Relaxed structures from a DFT study of Me-amd adsorbed on Si-terminated IrSi(011) (axes b < a < c)

They can include metastable forms and reference structures, such as a clean host or a free molecule. Learned potentials proposed many of the starting structures, and made any amorphous part.

A slab (C4H9Ir48N2Si48), relaxed in rev-vdW-DF2 with the first 48 atoms held:
111
Lattice="13.176 0 0 -5.5698 11.9409 0 0 0 25" pbc="T T F"
Si 6.923 2.416 6
Si -0.296 2.818 6
Si 2.237 5.401 6
Si 8.194 5.803 6
Si -2.449 8.386 6
Si 3.507 8.788 6
Si 6.04 11.371 6
Si -1.179 11.774 6
Ir 0.398 0.6 6.788
Ir 4.62 2.107 6.788
Ir 8.888 3.585 6.788
Ir -0.066 5.092 6.788
Ir 4.201 6.571 6.788
Ir 8.423 8.078 6.788
Ir -0.485 9.556 6.788
Ir 3.737 11.063 6.788
Ir 6.696 0.194 7.05
Ir 10.963 1.672 7.05
Ir 2.009 3.179 7.05
Ir 6.277 4.657 7.05
Ir -2.677 6.164 7.05
Ir 1.59 7.643 7.05
Ir 5.812 9.15 7.05
Ir -3.096 10.628 7.05
Si 2.703 0.961 7.837
Si 8.66 1.364 7.837
Si 11.193 3.947 7.837
Si 3.973 4.349 7.837
Si 6.506 6.932 7.837
Si -0.713 7.334 7.837
Si 1.82 9.917 7.837
Si 7.777 10.319 7.837
Si 12.434 0.724 8.916
Si 5.215 1.126 8.916
Si 7.747 3.709 8.916
Si 0.528 4.111 8.916
Si 3.061 6.694 8.916
Si 9.018 7.096 8.916
Si -1.625 9.68 8.916
Si 4.331 10.082 8.916
Ir 10.131 0.415 9.704
Ir 1.222 1.894 9.704
Ir 5.444 3.401 9.704
Ir 9.712 4.879 9.704
Ir 0.758 6.386 9.704
Ir 5.025 7.864 9.704
Ir -3.929 9.371 9.704
Ir 0.339 10.849 9.704
Ir 7.525 1.512 9.905
Ir -1.381 2.972 9.916
Ir 2.836 4.508 9.857
Ir 7.105 5.958 9.923
Ir -1.848 7.481 9.909
Ir 2.429 8.944 9.917
Ir 6.646 10.464 9.921
Ir -2.272 11.899 9.901
Si 3.516 2.276 10.61
Si 9.498 2.653 10.748
Si -1.18 5.262 10.723
Si 2.644 11.227 10.729
Si 4.823 5.614 10.773
Si 7.308 8.247 10.754
Si 0.142 8.606 10.751
Si -4.561 11.604 10.788
Si 0.102 2.119 11.915
Si 6.103 2.529 11.919
Si 8.547 5.129 11.898
Si 1.438 5.509 11.858
Si 3.92 8.101 11.896
Si -3.245 8.487 11.895
Si -0.784 11.03 11.861
Si 5.297 11.461 11.902
Ir 2.154 3.272 12.341
Ir 6.832 0.277 12.527
Ir 4.171 1.284 12.596
Ir 10.972 1.859 12.605
Ir -2.544 6.255 12.563
Ir 1.615 7.818 12.622
Ir 5.965 9.248 12.625
Ir -3.09 10.816 12.624
Ir 6.247 4.803 12.668
Ir 8.353 2.878 12.812
Ir -0.5 4.33 12.777
Ir 3.658 5.831 12.814
Ir 7.99 7.322 12.81
Ir -0.998 8.839 12.815
Ir 3.318 10.305 12.794
Ir 7.537 11.895 12.874
Si 9.086 0.64 13.391
Si 10.337 4.052 13.404
Si -0.281 6.599 13.41
Si 5.643 7.005 13.428
Si 8.219 9.609 13.44
Si 0.989 10.015 13.408
Si 4.227 3.512 13.545
Si 1.978 1.179 13.564
N 4.003 3.166 15.349
N 2.162 1.609 15.358
H 5.847 4.137 15.524
H 0.655 0.175 15.578
C 3.028 2.457 15.961
C 1.174 0.913 16.205
C 5.017 3.842 16.184
H 0.412 1.605 16.595
H 4.625 4.758 16.654
H 1.653 0.379 17.038
H 5.417 3.167 16.953
C 2.887 2.621 17.454
H 1.83 2.646 17.74
H 3.354 3.542 17.808
H 3.351 1.774 17.986

A slab (C4H9Ir48N2Si48), relaxed in rev-vdW-DF2 with the first 48 atoms held:
111
Lattice="13.176 0 0 -5.5698 11.9409 0 0 0 25" pbc="T T F"
Si 6.923 2.416 6
Si -0.296 2.818 6
Si 2.237 5.401 6
Si 8.194 5.803 6
Si -2.449 8.386 6
Si 3.507 8.788 6
Si 6.04 11.371 6
Si -1.179 11.774 6
Ir 0.398 0.6 6.788
Ir 4.62 2.107 6.788
Ir 8.888 3.585 6.788
Ir -0.066 5.092 6.788
Ir 4.201 6.571 6.788
Ir 8.423 8.078 6.788
Ir -0.485 9.556 6.788
Ir 3.737 11.063 6.788
Ir 6.696 0.194 7.05
Ir 10.963 1.672 7.05
Ir 2.009 3.179 7.05
Ir 6.277 4.657 7.05
Ir -2.677 6.164 7.05
Ir 1.59 7.643 7.05
Ir 5.812 9.15 7.05
Ir -3.096 10.628 7.05
Si 2.703 0.961 7.837
Si 8.66 1.364 7.837
Si 11.193 3.947 7.837
Si 3.973 4.349 7.837
Si 6.506 6.932 7.837
Si -0.713 7.334 7.837
Si 1.82 9.917 7.837
Si 7.777 10.319 7.837
Si 12.434 0.724 8.916
Si 5.215 1.126 8.916
Si 7.747 3.709 8.916
Si 0.528 4.111 8.916
Si 3.061 6.694 8.916
Si 9.018 7.096 8.916
Si -1.625 9.68 8.916
Si 4.331 10.082 8.916
Ir 10.131 0.415 9.704
Ir 1.222 1.894 9.704
Ir 5.444 3.401 9.704
Ir 9.712 4.879 9.704
Ir 0.758 6.386 9.704
Ir 5.025 7.864 9.704
Ir -3.929 9.371 9.704
Ir 0.339 10.849 9.704
Ir 7.522 1.498 9.909
Ir 11.794 2.96 9.899
Ir 2.835 4.488 9.906
Ir 7.115 5.957 9.905
Ir 2.432 8.944 9.906
Ir 6.64 10.458 9.91
Ir -2.26 11.928 9.908
Ir -1.851 7.478 9.955
Si 3.517 2.267 10.738
Si 9.503 2.652 10.741
Si -1.183 5.263 10.709
Si 4.815 5.638 10.733
Si 7.312 8.238 10.732
Si 0.167 8.611 10.716
Si 2.629 11.226 10.747
Si -4.553 11.604 10.739
Si 0.107 2.123 11.869
Si 6.143 2.482 11.88
Si 8.635 5.104 11.91
Si 1.432 5.483 11.891
Si 3.9 8.109 11.882
Si -3.252 8.459 11.863
Si -0.774 11.097 11.88
Si 5.245 11.443 11.883
Ir 6.845 0.27 12.599
Ir 10.967 1.843 12.57
Ir 2.168 3.262 12.563
Ir 6.297 4.831 12.562
Ir 1.596 7.802 12.596
Ir 5.958 9.232 12.586
Ir -3.082 10.801 12.585
Ir -0.498 4.307 12.683
Ir -2.537 6.256 12.657
Ir -1.008 8.829 12.712
Ir 4.202 1.341 12.807
Ir 8.374 2.875 12.783
Ir 3.681 5.858 12.796
Ir 7.992 7.313 12.788
Ir 3.311 10.297 12.806
Ir 7.487 11.839 12.798
Si 9.099 0.642 13.422
Si 1.865 1.055 13.406
Si 4.42 3.626 13.402
Si 5.654 7.016 13.405
Si 8.203 9.602 13.389
Si 0.96 9.977 13.415
Si 10.377 4.005 13.569
Si -0.256 6.586 13.554
C -2.365 6.118 14.88
N 10.543 4.692 15.135
N -0.961 6.516 15.141
H 8.797 6.723 15.369
H -3.187 8.06 15.41
C 9.829 6.997 15.637
H 0.528 7.396 16.293
H 10.498 3.043 16.402
C -0.55 7.187 16.363
C 10.73 4.117 16.451
H -1.068 8.15 16.519
H 9.942 6.858 16.728
H -1.402 4.225 16.794
H 10.062 4.575 17.201
H -0.719 6.556 17.251

A slab (C4H9Ir48N2Si48), relaxed in rev-vdW-DF2 with the first 48 atoms held:
111
Lattice="13.176 0 0 -5.5698 11.9409 0 0 0 25" pbc="T T F"
Si 6.923 2.416 6
Si -0.296 2.818 6
Si 2.237 5.401 6
Si 8.194 5.803 6
Si -2.449 8.386 6
Si 3.507 8.788 6
Si 6.04 11.371 6
Si -1.179 11.774 6
Ir 0.398 0.6 6.788
Ir 4.62 2.107 6.788
Ir 8.888 3.585 6.788
Ir -0.066 5.092 6.788
Ir 4.201 6.571 6.788
Ir 8.423 8.078 6.788
Ir -0.485 9.556 6.788
Ir 3.737 11.063 6.788
Ir 6.696 0.194 7.05
Ir 10.963 1.672 7.05
Ir 2.009 3.179 7.05
Ir 6.277 4.657 7.05
Ir -2.677 6.164 7.05
Ir 1.59 7.643 7.05
Ir 5.812 9.15 7.05
Ir -3.096 10.628 7.05
Si 2.703 0.961 7.837
Si 8.66 1.364 7.837
Si 11.193 3.947 7.837
Si 3.973 4.349 7.837
Si 6.506 6.932 7.837
Si -0.713 7.334 7.837
Si 1.82 9.917 7.837
Si 7.777 10.319 7.837
Si 12.434 0.724 8.916
Si 5.215 1.126 8.916
Si 7.747 3.709 8.916
Si 0.528 4.111 8.916
Si 3.061 6.694 8.916
Si 9.018 7.096 8.916
Si -1.625 9.68 8.916
Si 4.331 10.082 8.916
Ir 10.131 0.415 9.704
Ir 1.222 1.894 9.704
Ir 5.444 3.401 9.704
Ir 9.712 4.879 9.704
Ir 0.758 6.386 9.704
Ir 5.025 7.864 9.704
Ir -3.929 9.371 9.704
Ir 0.339 10.849 9.704
Ir 7.522 1.504 9.913
Ir -1.373 2.98 9.908
Ir 2.84 4.488 9.915
Ir 7.113 5.96 9.911
Ir -1.852 7.475 9.906
Ir 2.427 8.948 9.91
Ir 6.634 10.445 9.909
Ir -2.256 11.935 9.893
Si 3.512 2.27 10.748
Si 9.502 2.658 10.729
Si -1.172 5.262 10.741
Si 4.819 5.641 10.746
Si 0.129 8.624 10.734
Si 2.624 11.23 10.744
Si -4.559 11.602 10.711
Si 7.34 8.222 10.8
Si 0.119 2.146 11.884
Si 6.139 2.512 11.88
Si 8.586 5.167 11.888
Si 1.46 5.487 11.881
Si 3.918 8.125 11.877
Si -3.293 8.467 11.909
Si -0.769 11.107 11.873
Si 5.249 11.438 11.872
Ir -3.081 10.816 12.507
Ir 6.846 0.295 12.601
Ir 10.982 1.843 12.559
Ir 2.166 3.274 12.606
Ir 6.291 4.848 12.597
Ir -2.508 6.258 12.579
Ir 1.605 7.83 12.58
Ir 5.973 9.246 12.6
Ir 4.207 1.355 12.813
Ir 8.379 2.892 12.791
Ir -0.473 4.333 12.804
Ir 3.686 5.875 12.809
Ir -1.017 8.856 12.783
Ir 3.31 10.307 12.805
Ir 7.483 11.813 12.769
Ir 8.016 7.344 12.964
Si 9.103 0.651 13.407
Si 1.865 1.034 13.384
Si 4.416 3.635 13.42
Si 10.371 4.036 13.37
Si -0.266 6.626 13.409
Si 5.646 7.054 13.419
Si 0.965 10.015 13.408
Si 8.212 9.646 13.597
H 8.005 5.04 15.004
N 8.364 7.096 15.113
N 8.479 9.408 15.357
C 8.362 5.774 15.736
H -4.898 11.461 15.663
C 8.56 8.149 15.878
H 9.374 5.473 16.059
C -4.591 10.575 16.235
H 7.687 5.736 16.609
H -3.558 10.738 16.584
H 7.912 10.49 17.1
C 8.871 7.999 17.344
H 9.43 7.076 17.531
H -3.712 8.841 17.715
H 7.942 7.953 17.936

A slab (C4H9Ir48N2Si48), relaxed in rev-vdW-DF2 with the first 48 atoms held:
111
Lattice="13.176 0 0 -5.5698 11.9409 0 0 0 25" pbc="T T F"
Si 6.923 2.416 6
Si -0.296 2.818 6
Si 2.237 5.401 6
Si 8.194 5.803 6
Si -2.449 8.386 6
Si 3.507 8.788 6
Si 6.04 11.371 6
Si -1.179 11.774 6
Ir 0.398 0.6 6.788
Ir 4.62 2.107 6.788
Ir 8.888 3.585 6.788
Ir -0.066 5.092 6.788
Ir 4.201 6.571 6.788
Ir 8.423 8.078 6.788
Ir -0.485 9.556 6.788
Ir 3.737 11.063 6.788
Ir 6.696 0.194 7.05
Ir 10.963 1.672 7.05
Ir 2.009 3.179 7.05
Ir 6.277 4.657 7.05
Ir -2.677 6.164 7.05
Ir 1.59 7.643 7.05
Ir 5.812 9.15 7.05
Ir -3.096 10.628 7.05
Si 2.703 0.961 7.837
Si 8.66 1.364 7.837
Si 11.193 3.947 7.837
Si 3.973 4.349 7.837
Si 6.506 6.932 7.837
Si -0.713 7.334 7.837
Si 1.82 9.917 7.837
Si 7.777 10.319 7.837
Si 12.434 0.724 8.916
Si 5.215 1.126 8.916
Si 7.747 3.709 8.916
Si 0.528 4.111 8.916
Si 3.061 6.694 8.916
Si 9.018 7.096 8.916
Si -1.625 9.68 8.916
Si 4.331 10.082 8.916
Ir 10.131 0.415 9.704
Ir 1.222 1.894 9.704
Ir 5.444 3.401 9.704
Ir 9.712 4.879 9.704
Ir 0.758 6.386 9.704
Ir 5.025 7.864 9.704
Ir -3.929 9.371 9.704
Ir 0.339 10.849 9.704
Ir 7.521 1.492 9.923
Ir -1.378 2.98 9.913
Ir 2.834 4.482 9.914
Ir 7.116 5.959 9.907
Ir 2.447 8.955 9.87
Ir 6.634 10.454 9.913
Ir -2.26 11.929 9.901
Ir -1.832 7.507 9.994
Si 3.51 2.264 10.731
Si 9.507 2.645 10.735
Si 4.823 5.631 10.713
Si 7.3 8.236 10.742
Si 0.167 8.651 10.659
Si -4.565 11.614 10.716
Si -1.192 5.251 10.758
Si 2.615 11.221 10.761
Si 0.083 2.113 11.882
Si 6.123 2.417 11.886
Si 8.585 5.077 11.889
Si 1.412 5.421 11.899
Si 3.92 8.073 11.86
Si -3.312 8.388 11.883
Si -0.784 11.027 11.869
Si 5.231 11.417 11.884
Ir 1.597 7.781 12.388
Ir 6.267 4.777 12.543
Ir -3.123 10.751 12.508
Ir 10.958 1.817 12.582
Ir 2.147 3.221 12.587
Ir -2.572 6.176 12.627
Ir 5.945 9.203 12.605
Ir 6.811 0.189 12.653
Ir -1.089 8.71 12.685
Ir 4.176 1.282 12.781
Ir 8.344 2.819 12.776
Ir -0.506 4.302 12.802
Ir 3.663 5.814 12.758
Ir 7.96 7.264 12.801
Ir 3.311 10.249 12.807
Ir 7.467 11.798 12.774
Si 9.079 0.593 13.416
Si 1.836 1.005 13.387
Si 4.398 3.577 13.393
Si 10.312 3.989 13.441
Si 5.626 6.972 13.41
Si 8.188 9.562 13.419
Si 0.998 9.851 13.416
Si -0.287 6.6 13.463
H -1.232 11.185 14.746
N -0.377 9.267 14.827
N 0.097 7.004 15.229
H 0.668 5.008 15.429
C -0.994 10.431 15.504
C 0.006 8.242 15.678
C 0.671 5.92 16.042
H -1.933 10.123 15.99
H -0.316 10.89 16.238
H 1.711 6.142 16.321
H 0.065 5.74 16.942
C 0.404 8.59 17.08
H 1.136 9.413 17.062
H 0.846 7.741 17.606
H -0.465 8.941 17.657

A slab (C4H9Ir48N2Si48), relaxed in rev-vdW-DF2 with the first 48 atoms held:
111
Lattice="13.176 0 0 -5.5698 11.9409 0 0 0 25" pbc="T T F"
Si 6.923 2.416 6
Si -0.296 2.818 6
Si 2.237 5.401 6
Si 8.194 5.803 6
Si -2.449 8.386 6
Si 3.507 8.788 6
Si 6.04 11.371 6
Si -1.179 11.774 6
Ir 0.398 0.6 6.788
Ir 4.62 2.107 6.788
Ir 8.888 3.585 6.788
Ir -0.066 5.092 6.788
Ir 4.201 6.571 6.788
Ir 8.423 8.078 6.788
Ir -0.485 9.556 6.788
Ir 3.737 11.063 6.788
Ir 6.696 0.194 7.05
Ir 10.963 1.672 7.05
Ir 2.009 3.179 7.05
Ir 6.277 4.657 7.05
Ir -2.677 6.164 7.05
Ir 1.59 7.643 7.05
Ir 5.812 9.15 7.05
Ir -3.096 10.628 7.05
Si 2.703 0.961 7.837
Si 8.66 1.364 7.837
Si 11.193 3.947 7.837
Si 3.973 4.349 7.837
Si 6.506 6.932 7.837
Si -0.713 7.334 7.837
Si 1.82 9.917 7.837
Si 7.777 10.319 7.837
Si 12.434 0.724 8.916
Si 5.215 1.126 8.916
Si 7.747 3.709 8.916
Si 0.528 4.111 8.916
Si 3.061 6.694 8.916
Si 9.018 7.096 8.916
Si -1.625 9.68 8.916
Si 4.331 10.082 8.916
Ir 10.131 0.415 9.704
Ir 1.222 1.894 9.704
Ir 5.444 3.401 9.704
Ir 9.712 4.879 9.704
Ir 0.758 6.386 9.704
Ir 5.025 7.864 9.704
Ir -3.929 9.371 9.704
Ir 0.339 10.849 9.704
Ir 7.522 1.508 9.904
Ir -1.382 2.967 9.909
Ir 2.836 4.49 9.911
Ir 7.106 5.955 9.914
Ir 2.441 8.95 9.936
Ir 6.636 10.456 9.908
Ir -2.265 11.924 9.909
Ir -1.822 7.52 9.98
Si 3.508 2.267 10.728
Si 9.503 2.643 10.74
Si -1.179 5.258 10.693
Si 4.811 5.631 10.737
Si 7.306 8.239 10.727
Si 0.177 8.63 10.711
Si 2.617 11.251 10.707
Si -4.556 11.595 10.736
Si 0.083 2.064 11.868
Si 6.098 2.472 11.875
Si 8.532 5.067 11.879
Si 1.387 5.448 11.901
Si 3.886 8.055 11.877
Si -3.301 8.414 11.875
Si -0.811 11.039 11.873
Si 5.247 11.428 11.878
Ir -2.596 6.162 12.51
Ir 6.815 0.266 12.566
Ir 10.945 1.804 12.584
Ir 2.127 3.223 12.559
Ir 6.244 4.796 12.588
Ir 1.579 7.776 12.607
Ir 5.932 9.202 12.565
Ir -3.103 10.748 12.578
Ir -0.547 4.24 12.704
Ir -1.064 8.691 12.73
Ir 3.294 10.259 12.724
Ir 4.166 1.295 12.784
Ir 8.33 2.83 12.778
Ir 3.643 5.815 12.793
Ir 7.952 7.271 12.781
Ir 7.476 11.787 12.799
Si 0.988 10.021 13.334
Si 9.069 0.589 13.404
Si 1.842 1.014 13.412
Si 4.373 3.577 13.414
Si 10.3 3.994 13.414
Si 5.621 6.987 13.42
Si 8.184 9.547 13.423
Si -0.414 6.464 13.5
N 0.143 9.142 14.64
C 1.051 7.93 14.782
N 0.247 6.788 15.104
H 2.744 9.11 15.429
H 1.7 5.281 15.54
H -1.242 10.443 15.514
H 2.931 7.364 15.672
C 2.212 8.193 15.719
C -0.6 9.606 15.817
H 0.02 4.931 16.011
C 0.773 5.73 15.953
H -1.222 8.786 16.202
H 0.095 9.946 16.602
H 1.86 8.297 16.761
H 0.977 6.098 16.97
